Relaxed structures: P63/mmc PtSn(10-10) on Fm-3m ZrB12(100)

5 cells of PtSn(10-10) on 4 of ZrB12(100), with [0001] along [011]; the film is strained by +1.2% and −4.4% in the plane and +1.5% along its normal. The learned potential PET-MAD placed the film on the substrate, for up to three pairs of terminations. DFT then relaxed up to 6 Å on each side of the interface, with the rest of the substrate held and the rest of the film rigid, and the same atoms of each slab alone.

The interface (144 B, 40 Pt, 40 Sn and 12 Zr atoms), relaxed in r2SCAN+rVV10:
236
Lattice="5.2242 0 0 0 20.8969 0 0 0 38.4" pbc="T T F"
B 3.676 0.275 7.128
B 4.969 1.526 7.12
B 3.676 5.499 7.128
B 4.969 6.75 7.12
B 3.676 10.723 7.128
B 4.969 11.975 7.12
B 3.676 15.947 7.128
B 4.969 17.199 7.12
B 2.029 0.072 7.348
B 2.029 5.296 7.348
B 2.029 10.52 7.348
B 2.029 15.745 7.348
B 5.166 3.155 7.401
B 5.166 8.379 7.401
B 5.166 13.604 7.401
B 5.166 18.828 7.401
Zr 2.651 2.558 7.553
Zr 2.651 7.782 7.553
Zr 2.651 13.006 7.553
Zr 2.651 18.231 7.553
B 0.992 4.239 8.274
B 0.992 9.463 8.274
B 0.992 14.687 8.274
B 0.992 19.912 8.274
B 0.922 0.889 8.363
B 4.322 4.308 8.353
B 0.922 6.114 8.363
B 4.322 9.532 8.353
B 0.922 11.338 8.363
B 4.322 14.756 8.353
B 0.922 16.562 8.363
B 4.322 19.98 8.353
B 4.394 0.838 8.596
B 4.394 6.062 8.596
B 4.394 11.286 8.596
B 4.394 16.51 8.596
B 1.74 3.482 9.626
B 3.524 3.491 9.65
B 1.74 8.707 9.626
B 3.524 8.715 9.65
B 1.74 13.931 9.626
B 3.524 13.94 9.65
B 1.74 19.155 9.626
B 3.524 19.164 9.65
B 1.733 1.701 9.658
B 1.733 6.925 9.658
B 1.733 12.15 9.658
B 1.733 17.374 9.658
B 3.518 1.706 9.751
B 3.518 6.931 9.751
B 3.518 12.155 9.751
B 3.518 17.379 9.751
Zr 0.007 0.004 10.905
B 2.579 0.823 10.939
B 0.857 2.624 10.914
B 4.399 2.647 10.939
B 2.602 4.366 10.912
Zr 0.007 5.228 10.905
B 2.579 6.047 10.939
B 0.857 7.848 10.914
B 4.399 7.872 10.939
B 2.602 9.59 10.912
Zr 0.007 10.452 10.905
B 2.579 11.272 10.939
B 0.857 13.072 10.914
B 4.399 13.096 10.939
B 2.602 14.814 10.912
Zr 0.007 15.676 10.905
B 2.579 16.496 10.939
B 0.857 18.297 10.914
B 4.399 18.32 10.939
B 2.602 20.038 10.912
B 1.726 1.726 12.181
B 3.498 1.726 12.181
B 1.726 3.498 12.181
B 3.498 3.498 12.181
B 1.726 6.95 12.181
B 3.498 6.95 12.181
B 1.726 8.723 12.181
B 3.498 8.723 12.181
B 1.726 12.174 12.181
B 3.498 12.174 12.181
B 1.726 13.947 12.181
B 3.498 13.947 12.181
B 1.726 17.399 12.181
B 3.498 17.399 12.181
B 1.726 19.171 12.181
B 3.498 19.171 12.181
B 4.361 11.306 13.348
B 4.372 16.551 13.337
B 0.903 0.891 13.386
B 4.34 0.874 13.389
B 4.316 4.31 13.411
B 0.868 4.361 13.363
B 0.912 6.13 13.412
B 4.354 6.082 13.371
B 4.309 9.543 13.413
B 0.875 9.585 13.382
B 0.903 11.364 13.41
B 0.889 14.796 13.403
B 4.316 14.784 13.386
B 0.897 16.582 13.372
B 0.858 20.013 13.352
B 4.324 19.992 13.372
Zr 2.594 2.6 14.429
Zr 2.61 7.853 14.447
Zr 2.62 13.07 14.427
Zr 2.608 18.293 14.421
B 0.057 1.773 14.624
B 5.209 12.212 14.649
B 5.158 13.9 14.624
B 3.472 15.716 14.624
B 1.786 15.766 14.618
B 0.028 17.439 14.637
B 5.186 19.128 14.637
B 3.439 20.816 14.617
B 1.755 20.864 14.624
B 0.006 3.461 14.652
B 1.767 5.225 14.666
B 3.457 5.175 14.669
B 0.016 6.99 14.656
B 5.207 8.678 14.654
B 1.767 10.5 14.668
B 3.455 10.456 14.661
B 4.174 1.022 15.729
B 1.048 14.654 15.719
B 4.186 6.238 15.85
B 1.029 9.439 15.849
B 1.038 4.179 15.889
B 4.184 11.493 15.889
B 4.215 16.722 15.86
B 1.005 19.85 15.852
B 0.669 0.649 15.99
B 0.68 5.904 16.039
B 4.528 9.759 16.026
B 4.554 15.026 15.991
B 0.709 16.354 16.046
B 4.513 20.219 16.045
B 4.537 4.508 16.085
B 0.689 11.173 16.077
B 3.221 1.961 16.837
B 2.002 13.718 16.834
B 3.245 17.687 16.944
B 1.975 18.887 16.942
B 1.631 1.573 17.011
B 3.241 7.173 16.999
B 1.974 8.5 17
B 3.593 14.1 17.011
B 1.99 3.229 17.055
B 1.619 6.837 17.117
B 3.597 8.834 17.114
B 3.233 12.443 17.055
B 3.628 3.637 17.247
B 1.593 12.041 17.245
B 1.675 17.129 17.235
B 3.545 19.444 17.233
Sn 4.987 1.609 18.408
Sn 0.241 14.069 18.408
Sn 5.223 18.287 18.382
Sn 0.045 5.676 18.499
Sn 5.178 10 18.49
Pt 3.888 7.794 19.214
Pt 1.334 7.883 19.217
Pt 1.334 3.565 19.427
Pt 3.889 12.115 19.421
Pt 1.365 16.253 19.42
Pt 3.864 20.321 19.423
Pt 3.893 3.773 19.546
Pt 1.33 11.901 19.544
Pt 3.94 16.14 19.524
Pt 1.289 20.431 19.518
Sn 2.634 1.548 20.704
Sn 2.577 5.817 20.672
Sn 2.65 9.861 20.671
Sn 2.59 14.127 20.703
Sn 2.614 18.286 20.689
Sn 5.222 7.839 21.727
Sn 0.054 3.657 21.882
Sn 5.167 12.018 21.879
Sn 0.005 16.187 21.857
Sn 0 20.386 21.855
Pt 1.3 9.913 23.047
Pt 1.321 1.566 23.088
Pt 3.933 1.569 23.087
Pt 1.307 5.785 23.07
Pt 3.924 5.762 23.052
Pt 3.916 9.893 23.073
Pt 1.291 14.104 23.086
Pt 3.904 14.111 23.09
Pt 1.305 18.28 23.069
Pt 3.922 18.293 23.07
Sn 2.612 3.659 24.276
Sn 2.612 7.838 24.276
Sn 2.612 12.017 24.276
Sn 2.612 16.197 24.276
Sn 2.612 20.376 24.276
Sn 0.001 1.568 25.479
Sn 0.001 5.747 25.479
Sn 0.001 9.927 25.479
Sn 0.001 14.106 25.479
Sn 0.001 18.285 25.479
Pt 1.305 3.655 26.672
Pt 3.918 3.657 26.674
Pt 1.305 7.835 26.672
Pt 3.918 7.836 26.674
Pt 1.305 12.014 26.672
Pt 3.918 12.016 26.674
Pt 1.305 16.194 26.672
Pt 3.918 16.195 26.674
Pt 1.305 20.373 26.672
Pt 3.918 20.375 26.674
Sn 2.613 1.567 27.87
Sn 2.613 5.747 27.87
Sn 2.613 9.926 27.87
Sn 2.613 14.105 27.87
Sn 2.613 18.285 27.87
Sn 0.004 3.653 29.076
Sn 0.004 7.832 29.076
Sn 0.004 12.011 29.076
Sn 0.004 16.191 29.076
Sn 0.004 20.37 29.076
Pt 1.291 1.562 30.235
Pt 3.934 1.563 30.235
Pt 1.291 5.741 30.235
Pt 3.934 5.742 30.235
Pt 1.291 9.921 30.235
Pt 3.934 9.921 30.235
Pt 1.291 14.1 30.235
Pt 3.934 14.101 30.235
Pt 1.291 18.279 30.235
Pt 3.934 18.28 30.235
Sn 2.616 3.652 31.341
Sn 2.616 7.831 31.341
Sn 2.616 12.011 31.341
Sn 2.616 16.19 31.341
Sn 2.616 20.37 31.341

The strained slab of P63/mmc PtSn(10-10) alone (40 Pt and 40 Sn atoms), relaxed in r2SCAN+rVV10:
80
Lattice="5.2242 0 0 0 20.8969 0 0 0 26.88" pbc="T T F"
Sn 0.002 1.566 6.957
Sn 0.002 5.746 6.957
Sn 0.002 9.925 6.957
Sn 0.002 14.105 6.957
Sn 0.002 18.284 6.957
Pt 1.313 3.656 8.127
Pt 3.915 3.656 8.127
Pt 1.313 7.836 8.127
Pt 3.915 7.835 8.127
Pt 1.313 12.015 8.127
Pt 3.915 12.015 8.127
Pt 1.313 16.194 8.127
Pt 3.915 16.194 8.127
Pt 1.313 20.374 8.127
Pt 3.915 20.374 8.127
Sn 2.615 1.567 9.215
Sn 2.615 5.746 9.215
Sn 2.615 9.925 9.215
Sn 2.615 14.105 9.215
Sn 2.615 18.284 9.215
Sn 0.002 3.657 10.471
Sn 0.002 7.837 10.471
Sn 0.002 12.016 10.471
Sn 0.002 16.196 10.471
Sn 0.002 20.375 10.471
Pt 1.313 1.568 11.632
Pt 3.916 1.568 11.633
Pt 1.313 5.747 11.632
Pt 3.916 5.747 11.633
Pt 1.313 9.927 11.632
Pt 3.916 9.927 11.633
Pt 1.313 14.106 11.632
Pt 3.916 14.106 11.633
Pt 1.313 18.285 11.632
Pt 3.916 18.285 11.633
Sn 2.614 3.658 12.838
Sn 2.614 7.837 12.838
Sn 2.614 12.017 12.838
Sn 2.614 16.196 12.838
Sn 2.614 20.375 12.838
Sn 0.003 1.567 14.041
Sn 0.003 5.747 14.041
Sn 0.003 9.926 14.041
Sn 0.003 14.105 14.041
Sn 0.003 18.285 14.041
Pt 1.307 3.655 15.234
Pt 3.92 3.656 15.236
Pt 1.307 7.834 15.234
Pt 3.92 7.836 15.236
Pt 1.307 12.014 15.234
Pt 3.92 12.015 15.236
Pt 1.307 16.193 15.234
Pt 3.92 16.195 15.236
Pt 1.307 20.372 15.234
Pt 3.92 20.374 15.236
Sn 2.615 1.566 16.433
Sn 2.615 5.746 16.433
Sn 2.615 9.925 16.433
Sn 2.615 14.105 16.433
Sn 2.615 18.284 16.433
Sn 0.006 3.652 17.638
Sn 0.006 7.831 17.638
Sn 0.006 12.011 17.638
Sn 0.006 16.19 17.638
Sn 0.006 20.37 17.638
Pt 1.293 1.561 18.798
Pt 3.936 1.562 18.797
Pt 1.293 5.741 18.798
Pt 3.936 5.741 18.797
Pt 1.293 9.92 18.798
Pt 3.936 9.921 18.797
Pt 1.293 14.099 18.798
Pt 3.936 14.1 18.797
Pt 1.293 18.279 18.798
Pt 3.936 18.279 18.797
Sn 2.618 3.652 19.903
Sn 2.618 7.831 19.903
Sn 2.618 12.01 19.903
Sn 2.618 16.19 19.903
Sn 2.618 20.369 19.903

The interface (144 B, 40 Pt, 40 Sn and 12 Zr atoms), relaxed in r2SCAN+rVV10:
236
Lattice="5.2242 0 0 0 20.8969 0 0 0 38.4" pbc="T T F"
B 0.999 0.994 6.944
B 4.235 4.23 6.944
B 0.999 6.218 6.944
B 4.235 9.454 6.944
B 0.999 11.442 6.944
B 4.235 14.678 6.944
B 0.999 16.667 6.944
B 4.235 19.903 6.944
B 4.634 0.591 7.013
B 0.591 4.636 7.003
B 4.634 5.815 7.013
B 0.591 9.86 7.003
B 4.634 11.039 7.013
B 0.591 15.084 7.003
B 4.634 16.264 7.013
B 0.591 20.308 7.003
B 1.963 1.96 7.788
B 3.266 3.268 7.791
B 1.963 7.184 7.788
B 3.266 8.492 7.791
B 1.963 12.409 7.788
B 3.266 13.716 7.791
B 1.963 17.633 7.788
B 3.266 18.941 7.791
B 3.645 1.582 7.995
B 1.581 3.642 7.987
B 3.645 6.807 7.995
B 1.581 8.866 7.987
B 3.645 12.031 7.995
B 1.581 14.091 7.987
B 3.645 17.255 7.995
B 1.581 19.315 7.987
B 2.582 0.85 9.202
B 0.852 2.583 9.202
B 4.378 2.639 9.203
B 2.632 4.377 9.203
B 2.582 6.074 9.202
B 0.852 7.808 9.202
B 4.378 7.863 9.203
B 2.632 9.601 9.203
B 2.582 11.298 9.202
B 0.852 13.032 9.202
B 4.378 13.088 9.203
B 2.632 14.825 9.203
B 2.582 16.523 9.202
B 0.852 18.256 9.202
B 4.378 18.312 9.203
B 2.632 20.05 9.203
Zr 0.001 5.222 9.444
Zr 0.001 10.446 9.444
Zr 0.001 15.67 9.444
Zr 0.001 20.894 9.444
B 1.718 1.715 10.467
B 3.487 1.74 10.477
B 1.741 3.482 10.481
B 3.51 3.511 10.464
B 1.718 6.939 10.467
B 3.487 6.964 10.477
B 1.741 8.707 10.481
B 3.51 8.736 10.464
B 1.718 12.164 10.467
B 3.487 12.188 10.477
B 1.741 13.931 10.481
B 3.51 13.96 10.464
B 1.718 17.388 10.467
B 3.487 17.412 10.477
B 1.741 19.155 10.481
B 3.51 19.184 10.464
B 0.886 0.886 11.68
B 4.338 0.886 11.68
B 0.886 4.338 11.68
B 4.338 4.338 11.68
B 0.886 6.111 11.68
B 4.338 6.111 11.68
B 0.886 9.562 11.68
B 4.338 9.562 11.68
B 0.886 11.335 11.68
B 4.338 11.335 11.68
B 0.886 14.786 11.68
B 4.338 14.786 11.68
B 0.886 16.559 11.68
B 4.338 16.559 11.68
B 0.886 20.011 11.68
B 4.338 20.011 11.68
B 3.436 0.002 12.941
Zr 2.619 2.634 12.924
B 1.768 5.23 12.95
B 3.447 5.201 12.947
B 0.016 6.991 12.942
Zr 2.604 7.83 12.878
B 0.03 8.682 12.937
B 1.767 10.463 12.948
B 3.445 10.494 12.936
Zr 2.614 13.038 12.893
B 0.034 13.905 12.949
B 1.76 15.642 12.949
B 3.435 15.635 12.921
B 0.011 17.443 12.934
Zr 2.595 18.288 12.884
B 5.217 19.134 12.949
B 1.756 0.012 12.957
B 0.03 1.764 12.953
B 0.002 3.456 12.955
B 0.011 12.22 12.952
B 4.319 9.57 14.14
B 4.293 16.554 14.136
B 0.877 0.875 14.248
B 4.314 0.909 14.185
B 0.897 4.332 14.206
B 4.337 4.329 14.229
B 0.873 6.108 14.221
B 4.325 6.107 14.177
B 0.869 9.592 14.216
B 4.348 11.349 14.223
B 0.909 11.364 14.217
B 0.904 14.771 14.24
B 4.339 14.77 14.191
B 0.86 16.54 14.198
B 0.868 19.999 14.207
B 4.3 20.018 14.209
B 3.434 8.671 15.231
B 3.401 17.42 15.266
B 3.49 1.757 15.395
B 3.492 6.966 15.357
B 3.514 13.927 15.406
B 3.448 19.173 15.428
B 1.703 1.669 15.534
B 1.696 3.545 15.467
B 3.513 3.526 15.503
B 1.632 6.95 15.471
B 1.657 8.77 15.469
B 1.734 12.119 15.497
B 3.54 12.146 15.517
B 1.641 17.336 15.458
B 1.594 19.207 15.505
B 1.731 14.024 15.569
Zr 5.177 0.045 16.426
Zr 5.205 5.232 16.437
Zr 0.012 10.478 16.433
Zr 5.207 15.608 16.412
B 0.533 18.218 16.411
B 0.671 2.608 16.483
B 0.698 13.069 16.507
B 2.706 6.124 16.563
B 0.678 7.9 16.641
B 4.161 7.994 16.643
B 2.875 9.433 16.607
B 2.724 11.128 16.635
B 2.78 0.872 16.705
B 2.651 4.468 16.654
B 2.828 14.874 16.703
B 2.825 16.641 16.656
B 4.107 18.078 16.682
B 2.637 20.051 16.652
B 4.282 2.496 16.795
B 4.311 13.168 16.803
Sn 2.173 7.847 18.546
Pt 3.604 1.531 18.62
Pt 3.599 14.127 18.613
Sn 2.073 3.668 18.719
Sn 2.091 11.952 18.697
Sn 2.082 16.378 18.855
Sn 2.113 20.167 18.881
Pt 0.888 14.124 19.645
Pt 0.883 1.507 19.688
Pt 0.746 5.738 19.707
Pt 3.398 5.741 19.741
Pt 0.758 9.903 19.719
Pt 3.409 9.935 19.826
Pt 3.417 18.248 20.121
Pt 0.734 18.275 20.099
Sn 4.677 3.562 20.774
Sn 4.707 12.101 20.787
Sn 4.626 15.972 20.849
Sn 4.614 20.551 20.848
Sn 4.691 7.819 20.869
Sn 2.082 14.075 22.034
Sn 2.075 1.57 22.06
Sn 2.086 5.728 22.091
Sn 2.07 9.916 22.126
Sn 2.065 18.271 22.372
Pt 3.398 3.621 23.226
Pt 3.4 12.027 23.224
Pt 0.771 3.659 23.267
Pt 0.778 7.817 23.269
Pt 3.393 7.818 23.285
Pt 0.775 12.003 23.277
Pt 0.76 16.138 23.294
Pt 3.385 16.115 23.281
Pt 0.756 20.4 23.304
Pt 3.384 20.423 23.284
Sn 4.692 1.554 24.482
Sn 4.692 5.733 24.482
Sn 4.692 9.913 24.482
Sn 4.692 14.092 24.482
Sn 4.692 18.272 24.482
Sn 2.081 3.643 25.686
Sn 2.081 7.822 25.686
Sn 2.081 12.002 25.686
Sn 2.081 16.181 25.686
Sn 2.081 20.36 25.686
Pt 0.774 1.553 26.881
Pt 3.385 1.551 26.878
Pt 0.774 5.732 26.881
Pt 3.385 5.73 26.878
Pt 0.774 9.911 26.881
Pt 3.385 9.91 26.878
Pt 0.774 14.091 26.881
Pt 3.385 14.089 26.878
Pt 0.774 18.27 26.881
Pt 3.385 18.268 26.878
Sn 4.693 3.642 28.077
Sn 4.693 7.821 28.077
Sn 4.693 12.001 28.077
Sn 4.693 16.18 28.077
Sn 4.693 20.36 28.077
Sn 2.084 1.548 29.282
Sn 2.084 5.728 29.282
Sn 2.084 9.907 29.282
Sn 2.084 14.086 29.282
Sn 2.084 18.266 29.282
Pt 0.789 3.637 30.441
Pt 3.371 3.637 30.442
Pt 0.789 7.817 30.441
Pt 3.371 7.816 30.442
Pt 0.789 11.996 30.441
Pt 3.371 11.995 30.442
Pt 0.789 16.176 30.441
Pt 3.371 16.175 30.442
Pt 0.789 20.355 30.441
Pt 3.371 20.354 30.442
Sn 4.696 1.548 31.547
Sn 4.696 5.727 31.547
Sn 4.696 9.906 31.547
Sn 4.696 14.086 31.547
Sn 4.696 18.265 31.547
